Relaxed crystal structures

La27MnIr17 (P1), relaxed in r2SCAN:
{"group": "P1", "cell": {"a": 8.911, "b": 8.991, "c": 17.356, "alpha": 89.31, "beta": 90.18, "gamma": 119.25}, "sites": [["La", "1a", 0, 0, 0], ["La", "1a", 0.3351, 0.6732, 0.8629], ["La", "1a", 0.3317, 0.6777, 0.4671], ["La", "1a", 0.5641, 0.6701, 0.2598], ["La", "1a", 0.0893, 0.6835, 0.062], ["La", "1a", 0.3451, 0.9604, 0.2596], ["La", "1a", 0.3149, 0.402, 0.0713], ["La", "1a", 0.066, 0.4225, 0.263], ["La", "1a", 0.6011, 0.9284, 0.0734], ["La", "1a", 0.658, 0.3449, 0.3353], ["La", "1a", -0.0005, 0.0384, 0.1966], ["La", "1a", 0.0001, 0.0039, 0.8011], ["La", "1a", 0.257, 0.9995, 0.5941], ["La", "1a", 0.7444, 0.0263, 0.4073], ["La", "1a", 0.0145, 0.2775, 0.593], ["La", "1a", 0.9846, 0.7495, 0.4153], ["La", "1a", 0.7335, 0.76, 0.5936], ["La", "1a", 0.2604, 0.2611, 0.4109], ["La", "1a", 0.3315, 0.675, 0.6652], ["La", "1a", 0.6675, 0.3466, 0.5319], ["La", "1a", 0.6571, 0.3346, 0.1312], ["La", "1a", 0.9207, 0.32, 0.9235], ["La", "1a", 0.4111, 0.3538, 0.7401], ["La", "1a", 0.6825, 0.6068, 0.9239], ["La", "1a", 0.6513, 0.0701, 0.7395], ["La", "1a", 0.4027, 0.0899, 0.9251], ["La", "1a", 0.9287, 0.5882, 0.739], ["Mn", "1a", 0.9214, 0.6739, 0.2236], ["Ir", "1a", 0.7537, 0.6945, 0.1066], ["Ir", "1a", 0.3419, 0.3049, 0.2417], ["Ir", "1a", 0.3143, 0.054, 0.0935], ["Ir", "1a", 0.7088, 0.0831, 0.2378], ["Ir", "1a", 0.9504, 0.2833, 0.0949], ["Ir", "1a", 0.5984, 0.9936, 0.571], ["Ir", "1a", 0.4021, 0.0314, 0.4307], ["Ir", "1a", 0.0162, 0.6297, 0.5727], ["Ir", "1a", 0.978, 0.3996, 0.4265], ["Ir", "1a", 0.386, 0.4169, 0.5706], ["Ir", "1a", 0.6162, 0.6099, 0.4259], ["Ir", "1a", 0.2661, 0.3217, 0.9038], ["Ir", "1a", 0.0665, 0.3545, 0.7606], ["Ir", "1a", 0.6865, 0.9495, 0.9074], ["Ir", "1a", 0.6493, 0.7203, 0.7617], ["Ir", "1a", 0.0522, 0.7418, 0.9009], ["Ir", "1a", 0.2827, 0.9364, 0.7614]]}

La27Ir17Ga (P1), relaxed in r2SCAN:
{"group": "P1", "cell": {"a": 8.907, "b": 9.002, "c": 17.395, "alpha": 89.62, "beta": 90.32, "gamma": 119.76}, "sites": [["La", "1a", 0, 0, 0], ["La", "1a", 0.33, 0.6687, 0.8633], ["La", "1a", 0.3264, 0.6697, 0.4678], ["La", "1a", 0.5719, 0.6599, 0.2609], ["La", "1a", 0.0845, 0.6835, 0.066], ["La", "1a", 0.3426, 0.9474, 0.2578], ["La", "1a", 0.3182, 0.4034, 0.0728], ["La", "1a", 0.0615, 0.4068, 0.2614], ["La", "1a", 0.6002, 0.9223, 0.0731], ["La", "1a", 0.6541, 0.3352, 0.3347], ["La", "1a", -0.0022, 0.0213, 0.195], ["La", "1a", -0.0039, 0.0006, 0.8018], ["La", "1a", 0.2524, 0.992, 0.5943], ["La", "1a", 0.7388, 0.0184, 0.4082], ["La", "1a", 0.0072, 0.2675, 0.593], ["La", "1a", 0.9774, 0.7391, 0.4146], ["La", "1a", 0.7276, 0.7507, 0.5942], ["La", "1a", 0.2578, 0.2539, 0.4108], ["La", "1a", 0.3254, 0.6671, 0.6656], ["La", "1a", 0.6614, 0.3377, 0.5324], ["La", "1a", 0.6619, 0.3327, 0.1321], ["La", "1a", 0.9184, 0.3187, 0.9247], ["La", "1a", 0.406, 0.3482, 0.741], ["La", "1a", 0.6787, 0.6049, 0.9256], ["La", "1a", 0.6473, 0.0652, 0.7399], ["La", "1a", 0.4006, 0.0856, 0.9251], ["La", "1a", 0.9243, 0.5845, 0.7404], ["Ga", "1a", 0.9222, 0.6589, 0.2313], ["Ir", "1a", 0.749, 0.6894, 0.1042], ["Ir", "1a", 0.3447, 0.2909, 0.2402], ["Ir", "1a", 0.3144, 0.055, 0.0935], ["Ir", "1a", 0.7124, 0.0757, 0.238], ["Ir", "1a", 0.9477, 0.2736, 0.0939], ["Ir", "1a", 0.5943, 0.9868, 0.5717], ["Ir", "1a", 0.3938, 0.0193, 0.4291], ["Ir", "1a", 0.0105, 0.6207, 0.5733], ["Ir", "1a", 0.9749, 0.3916, 0.427], ["Ir", "1a", 0.379, 0.405, 0.5722], ["Ir", "1a", 0.6091, 0.5997, 0.4294], ["Ir", "1a", 0.2636, 0.3187, 0.9048], ["Ir", "1a", 0.0613, 0.3501, 0.7607], ["Ir", "1a", 0.6804, 0.9487, 0.906], ["Ir", "1a", 0.6445, 0.7166, 0.7618], ["Ir", "1a", 0.0476, 0.7391, 0.9016], ["Ir", "1a", 0.2772, 0.9313, 0.7615]]}

La27Ir17Au (P1), relaxed in r2SCAN:
{"group": "P1", "cell": {"a": 8.898, "b": 8.988, "c": 17.467, "alpha": 90.06, "beta": 89.84, "gamma": 119.91}, "sites": [["La", "1a", 0, 0, 0], ["La", "1a", 0.3352, 0.6657, 0.8652], ["La", "1a", 0.3369, 0.6635, 0.4708], ["La", "1a", 0.5782, 0.6536, 0.2617], ["La", "1a", 0.0792, 0.6785, 0.0681], ["La", "1a", 0.3521, 0.9436, 0.2624], ["La", "1a", 0.3195, 0.4, 0.0742], ["La", "1a", 0.0699, 0.4007, 0.2646], ["La", "1a", 0.6002, 0.9211, 0.075], ["La", "1a", 0.665, 0.3298, 0.3395], ["La", "1a", 0.0017, 0.013, 0.1942], ["La", "1a", 0.0005, -0.0022, 0.8034], ["La", "1a", 0.2594, 0.9877, 0.597], ["La", "1a", 0.7485, 0.0112, 0.4096], ["La", "1a", 0.0158, 0.2636, 0.5954], ["La", "1a", 0.991, 0.7348, 0.4189], ["La", "1a", 0.7351, 0.7458, 0.5963], ["La", "1a", 0.2661, 0.2483, 0.4122], ["La", "1a", 0.3337, 0.6647, 0.6682], ["La", "1a", 0.6698, 0.3324, 0.5353], ["La", "1a", 0.6607, 0.3282, 0.136], ["La", "1a", 0.9213, 0.3176, 0.9267], ["La", "1a", 0.4128, 0.3459, 0.7431], ["La", "1a", 0.6805, 0.5992, 0.9287], ["La", "1a", 0.6537, 0.0641, 0.7422], ["La", "1a", 0.4015, 0.0793, 0.928], ["La", "1a", 0.9321, 0.5838, 0.7427], ["Au", "1a", 0.9358, 0.6561, 0.2394], ["Ir", "1a", 0.7332, 0.6834, 0.0981], ["Ir", "1a", 0.3484, 0.287, 0.242], ["Ir", "1a", 0.3138, 0.0467, 0.0969], ["Ir", "1a", 0.7191, 0.0734, 0.2404], ["Ir", "1a", 0.9505, 0.2729, 0.0969], ["Ir", "1a", 0.6011, 0.9816, 0.5738], ["Ir", "1a", 0.4042, 0.0163, 0.4317], ["Ir", "1a", 0.0186, 0.6165, 0.5756], ["Ir", "1a", 0.9842, 0.3839, 0.4294], ["Ir", "1a", 0.388, 0.4026, 0.5736], ["Ir", "1a", 0.6204, 0.596, 0.4289], ["Ir", "1a", 0.2656, 0.3139, 0.9068], ["Ir", "1a", 0.0677, 0.3479, 0.7627], ["Ir", "1a", 0.6852, 0.9473, 0.9076], ["Ir", "1a", 0.6501, 0.7147, 0.7642], ["Ir", "1a", 0.0515, 0.7341, 0.905], ["Ir", "1a", 0.2832, 0.9293, 0.7641]]}

La27Ir17Zn (P1), relaxed in r2SCAN:
{"group": "P1", "cell": {"a": 8.914, "b": 8.971, "c": 17.374, "alpha": 89.6, "beta": 89.95, "gamma": 119.39}, "sites": [["La", "1a", 0, 0, 0], ["La", "1a", 0.3332, 0.6701, 0.8641], ["La", "1a", 0.3362, 0.6712, 0.4686], ["La", "1a", 0.5683, 0.6624, 0.2602], ["La", "1a", 0.086, 0.6834, 0.0658], ["La", "1a", 0.3485, 0.9538, 0.2598], ["La", "1a", 0.3156, 0.4013, 0.0726], ["La", "1a", 0.0679, 0.4117, 0.2634], ["La", "1a", 0.6019, 0.926, 0.074], ["La", "1a", 0.6614, 0.3387, 0.3359], ["La", "1a", 0.0005, 0.0254, 0.1954], ["La", "1a", 0.001, 0.0024, 0.8018], ["La", "1a", 0.2582, 0.9944, 0.595], ["La", "1a", 0.7478, 0.0196, 0.4076], ["La", "1a", 0.0144, 0.2725, 0.5938], ["La", "1a", 0.99, 0.7419, 0.4157], ["La", "1a", 0.7347, 0.7542, 0.5941], ["La", "1a", 0.2636, 0.2545, 0.4111], ["La", "1a", 0.3327, 0.6703, 0.6665], ["La", "1a", 0.6681, 0.3405, 0.5326], ["La", "1a", 0.6599, 0.3346, 0.1321], ["La", "1a", 0.92, 0.32, 0.9253], ["La", "1a", 0.4125, 0.3505, 0.741], ["La", "1a", 0.6813, 0.6063, 0.9261], ["La", "1a", 0.6526, 0.0663, 0.7403], ["La", "1a", 0.4023, 0.0869, 0.926], ["La", "1a", 0.9299, 0.5863, 0.7404], ["Zn", "1a", 0.9212, 0.662, 0.2308], ["Ir", "1a", 0.7551, 0.6934, 0.1075], ["Ir", "1a", 0.3453, 0.2958, 0.241], ["Ir", "1a", 0.3164, 0.0538, 0.0948], ["Ir", "1a", 0.7149, 0.0804, 0.2385], ["Ir", "1a", 0.95, 0.2792, 0.0959], ["Ir", "1a", 0.5996, 0.9885, 0.5714], ["Ir", "1a", 0.4045, 0.0247, 0.4302], ["Ir", "1a", 0.017, 0.6238, 0.5734], ["Ir", "1a", 0.9827, 0.3938, 0.4267], ["Ir", "1a", 0.3867, 0.4098, 0.5719], ["Ir", "1a", 0.6199, 0.6044, 0.4263], ["Ir", "1a", 0.2642, 0.3191, 0.9048], ["Ir", "1a", 0.0669, 0.3521, 0.7616], ["Ir", "1a", 0.6843, 0.9486, 0.9076], ["Ir", "1a", 0.6501, 0.7182, 0.7624], ["Ir", "1a", 0.0506, 0.7396, 0.903], ["Ir", "1a", 0.2829, 0.9336, 0.7623]]}

La27CrIr17 (P1), relaxed in r2SCAN:
{"group": "P1", "cell": {"a": 8.912, "b": 8.985, "c": 17.394, "alpha": 89.53, "beta": 89.95, "gamma": 119.36}, "sites": [["La", "1a", 0, 0, 0], ["La", "1a", 0.3359, 0.6726, 0.8628], ["La", "1a", 0.3356, 0.6751, 0.4673], ["La", "1a", 0.5669, 0.6669, 0.2594], ["La", "1a", 0.0871, 0.6823, 0.061], ["La", "1a", 0.3509, 0.9605, 0.2609], ["La", "1a", 0.3155, 0.4026, 0.0707], ["La", "1a", 0.0699, 0.4164, 0.2636], ["La", "1a", 0.6016, 0.9275, 0.0729], ["La", "1a", 0.6645, 0.3452, 0.3359], ["La", "1a", 0.0017, 0.0351, 0.1956], ["La", "1a", 0.0017, 0.0036, 0.8011], ["La", "1a", 0.2596, 0.9978, 0.5946], ["La", "1a", 0.7486, 0.024, 0.4072], ["La", "1a", 0.0171, 0.2753, 0.5929], ["La", "1a", 0.9895, 0.7484, 0.4168], ["La", "1a", 0.7352, 0.7578, 0.5938], ["La", "1a", 0.2652, 0.2589, 0.4107], ["La", "1a", 0.3337, 0.6735, 0.6654], ["La", "1a", 0.6706, 0.3445, 0.5326], ["La", "1a", 0.6562, 0.3336, 0.1306], ["La", "1a", 0.9214, 0.3195, 0.9232], ["La", "1a", 0.4134, 0.3531, 0.7403], ["La", "1a", 0.6824, 0.6069, 0.9247], ["La", "1a", 0.6536, 0.0691, 0.7396], ["La", "1a", 0.4029, 0.0887, 0.9252], ["La", "1a", 0.931, 0.5879, 0.7392], ["Cr", "1a", 0.9299, 0.6752, 0.2253], ["Ir", "1a", 0.7499, 0.6932, 0.1042], ["Ir", "1a", 0.345, 0.3031, 0.2407], ["Ir", "1a", 0.314, 0.0531, 0.0941], ["Ir", "1a", 0.7134, 0.0851, 0.2376], ["Ir", "1a", 0.9507, 0.2829, 0.0946], ["Ir", "1a", 0.6007, 0.9918, 0.5712], ["Ir", "1a", 0.4085, 0.0313, 0.4312], ["Ir", "1a", 0.0188, 0.6274, 0.573], ["Ir", "1a", 0.9824, 0.3967, 0.4268], ["Ir", "1a", 0.3887, 0.4149, 0.5709], ["Ir", "1a", 0.6196, 0.6081, 0.4259], ["Ir", "1a", 0.2663, 0.321, 0.9035], ["Ir", "1a", 0.0685, 0.354, 0.7604], ["Ir", "1a", 0.6867, 0.9501, 0.9069], ["Ir", "1a", 0.6509, 0.7201, 0.7619], ["Ir", "1a", 0.0531, 0.7425, 0.9007], ["Ir", "1a", 0.2846, 0.936, 0.7613]]}

La27MgIr17 (P1), relaxed in r2SCAN:
{"group": "P1", "cell": {"a": 8.899, "b": 9.004, "c": 17.432, "alpha": 89.73, "beta": 89.56, "gamma": 119.15}, "sites": [["La", "1a", 0, 0, 0], ["La", "1a", 0.3364, 0.6756, 0.863], ["La", "1a", 0.3415, 0.6745, 0.4687], ["La", "1a", 0.5635, 0.669, 0.2589], ["La", "1a", 0.0862, 0.6837, 0.0593], ["La", "1a", 0.3576, 0.9693, 0.2622], ["La", "1a", 0.3134, 0.4049, 0.0705], ["La", "1a", 0.0746, 0.4122, 0.2686], ["La", "1a", 0.6032, 0.9327, 0.0731], ["La", "1a", 0.6666, 0.345, 0.339], ["La", "1a", 0.0039, 0.0446, 0.1927], ["La", "1a", 0.0028, 0.0051, 0.8018], ["La", "1a", 0.2642, 0.9996, 0.5969], ["La", "1a", 0.7525, 0.0231, 0.4086], ["La", "1a", 0.0201, 0.2759, 0.5946], ["La", "1a", 0.9966, 0.7492, 0.4222], ["La", "1a", 0.7382, 0.759, 0.5953], ["La", "1a", 0.2679, 0.2568, 0.4141], ["La", "1a", 0.3353, 0.6744, 0.6662], ["La", "1a", 0.6741, 0.3457, 0.5345], ["La", "1a", 0.6539, 0.3369, 0.131], ["La", "1a", 0.923, 0.3208, 0.9241], ["La", "1a", 0.4139, 0.355, 0.7415], ["La", "1a", 0.6816, 0.6101, 0.9252], ["La", "1a", 0.6544, 0.0692, 0.7406], ["La", "1a", 0.4046, 0.0929, 0.9261], ["La", "1a", 0.9311, 0.5883, 0.7406], ["Mg", "1a", 0.9319, 0.6768, 0.2288], ["Ir", "1a", 0.7514, 0.6982, 0.1061], ["Ir", "1a", 0.349, 0.3063, 0.2426], ["Ir", "1a", 0.3144, 0.0539, 0.0947], ["Ir", "1a", 0.7173, 0.0911, 0.2389], ["Ir", "1a", 0.9517, 0.2901, 0.0964], ["Ir", "1a", 0.6036, 0.992, 0.572], ["Ir", "1a", 0.4126, 0.0319, 0.4333], ["Ir", "1a", 0.0219, 0.6286, 0.5754], ["Ir", "1a", 0.9862, 0.3961, 0.4294], ["Ir", "1a", 0.3926, 0.4168, 0.5718], ["Ir", "1a", 0.6252, 0.6085, 0.4252], ["Ir", "1a", 0.2673, 0.3236, 0.9046], ["Ir", "1a", 0.0692, 0.355, 0.7616], ["Ir", "1a", 0.6878, 0.9529, 0.9078], ["Ir", "1a", 0.652, 0.7212, 0.7629], ["Ir", "1a", 0.0534, 0.7455, 0.9008], ["Ir", "1a", 0.286, 0.9371, 0.7627]]}

La27RuIr17 (P1), relaxed in r2SCAN:
{"group": "P1", "cell": {"a": 8.914, "b": 8.895, "c": 17.429, "alpha": 89.9, "beta": 90.02, "gamma": 119.85}, "sites": [["La", "1a", 0, 0, 0], ["La", "1a", 0.3331, 0.6674, 0.8635], ["La", "1a", 0.3329, 0.6686, 0.4677], ["La", "1a", 0.5881, 0.6549, 0.2589], ["La", "1a", 0.0803, 0.6791, 0.0736], ["La", "1a", 0.3493, 0.9344, 0.259], ["La", "1a", 0.3206, 0.3997, 0.0732], ["La", "1a", 0.0685, 0.4159, 0.2575], ["La", "1a", 0.5992, 0.9197, 0.0728], ["La", "1a", 0.6707, 0.3379, 0.3312], ["La", "1a", -0.0004, -0.0061, 0.1988], ["La", "1a", 0.0004, 0.0008, 0.8018], ["La", "1a", 0.2534, 0.9885, 0.5916], ["La", "1a", 0.7467, 0.0142, 0.4059], ["La", "1a", 0.013, 0.2686, 0.5918], ["La", "1a", 0.9872, 0.7347, 0.4047], ["La", "1a", 0.7343, 0.7478, 0.5918], ["La", "1a", 0.2676, 0.2559, 0.4052], ["La", "1a", 0.3338, 0.6678, 0.6657], ["La", "1a", 0.6667, 0.3347, 0.5294], ["La", "1a", 0.6683, 0.3348, 0.1351], ["La", "1a", 0.9206, 0.3217, 0.9258], ["La", "1a", 0.4131, 0.3464, 0.7393], ["La", "1a", 0.6794, 0.6008, 0.9253], ["La", "1a", 0.6544, 0.0678, 0.7396], ["La", "1a", 0.4009, 0.0809, 0.9255], ["La", "1a", 0.933, 0.5876, 0.7393], ["Ru", "1a", 0.9299, 0.6475, 0.2388], ["Ir", "1a", 0.7359, 0.6836, 0.0947], ["Ir", "1a", 0.3487, 0.2831, 0.2373], ["Ir", "1a", 0.3181, 0.051, 0.0938], ["Ir", "1a", 0.7177, 0.0663, 0.2369], ["Ir", "1a", 0.9492, 0.2644, 0.0943], ["Ir", "1a", 0.6, 0.9848, 0.5709], ["Ir", "1a", 0.4028, 0.0195, 0.4278], ["Ir", "1a", 0.0168, 0.6176, 0.5705], ["Ir", "1a", 0.9842, 0.3848, 0.4269], ["Ir", "1a", 0.3835, 0.4014, 0.5707], ["Ir", "1a", 0.6153, 0.6017, 0.4281], ["Ir", "1a", 0.2659, 0.3172, 0.9042], ["Ir", "1a", 0.0678, 0.3512, 0.7612], ["Ir", "1a", 0.6834, 0.9505, 0.9043], ["Ir", "1a", 0.6502, 0.718, 0.7605], ["Ir", "1a", 0.0506, 0.7345, 0.9045], ["Ir", "1a", 0.2829, 0.9335, 0.7607]]}

La27Ir17Si (P1), relaxed in r2SCAN:
{"group": "P1", "cell": {"a": 8.913, "b": 9.016, "c": 17.385, "alpha": 89.45, "beta": 90.62, "gamma": 120.08}, "sites": [["La", "1a", 0, 0, 0], ["La", "1a", 0.327, 0.669, 0.8627], ["La", "1a", 0.3188, 0.6739, 0.4668], ["La", "1a", 0.569, 0.6621, 0.2607], ["La", "1a", 0.0835, 0.6843, 0.0678], ["La", "1a", 0.3353, 0.9439, 0.2562], ["La", "1a", 0.3171, 0.4058, 0.073], ["La", "1a", 0.0524, 0.4108, 0.2592], ["La", "1a", 0.5992, 0.9206, 0.072], ["La", "1a", 0.6473, 0.3395, 0.3317], ["La", "1a", -0.0053, 0.0218, 0.1962], ["La", "1a", -0.0075, 0.0031, 0.8012], ["La", "1a", 0.2473, 0.9947, 0.5926], ["La", "1a", 0.7314, 0.0232, 0.4074], ["La", "1a", 0.002, 0.2704, 0.5917], ["La", "1a", 0.9684, 0.742, 0.4108], ["La", "1a", 0.7226, 0.7529, 0.5933], ["La", "1a", 0.2524, 0.2594, 0.4091], ["La", "1a", 0.3213, 0.6699, 0.6646], ["La", "1a", 0.6562, 0.341, 0.5308], ["La", "1a", 0.6593, 0.3296, 0.1303], ["La", "1a", 0.916, 0.3188, 0.924], ["La", "1a", 0.402, 0.3505, 0.7402], ["La", "1a", 0.677, 0.6054, 0.9251], ["La", "1a", 0.6439, 0.0685, 0.7389], ["La", "1a", 0.3977, 0.085, 0.9233], ["La", "1a", 0.9213, 0.5881, 0.7399], ["Si", "1a", 0.9115, 0.6566, 0.2278], ["Ir", "1a", 0.7498, 0.6889, 0.1064], ["Ir", "1a", 0.3428, 0.2909, 0.2387], ["Ir", "1a", 0.3101, 0.0564, 0.0926], ["Ir", "1a", 0.7073, 0.0749, 0.2374], ["Ir", "1a", 0.9446, 0.2718, 0.0924], ["Ir", "1a", 0.5905, 0.9902, 0.5713], ["Ir", "1a", 0.3843, 0.0202, 0.427], ["Ir", "1a", 0.0053, 0.6239, 0.572], ["Ir", "1a", 0.9688, 0.3953, 0.4256], ["Ir", "1a", 0.3733, 0.4068, 0.5713], ["Ir", "1a", 0.6024, 0.6027, 0.4295], ["Ir", "1a", 0.2628, 0.3205, 0.9044], ["Ir", "1a", 0.0571, 0.3525, 0.7594], ["Ir", "1a", 0.6767, 0.9492, 0.9044], ["Ir", "1a", 0.6411, 0.7189, 0.7608], ["Ir", "1a", 0.0451, 0.7406, 0.9012], ["Ir", "1a", 0.2733, 0.9339, 0.7604]]}
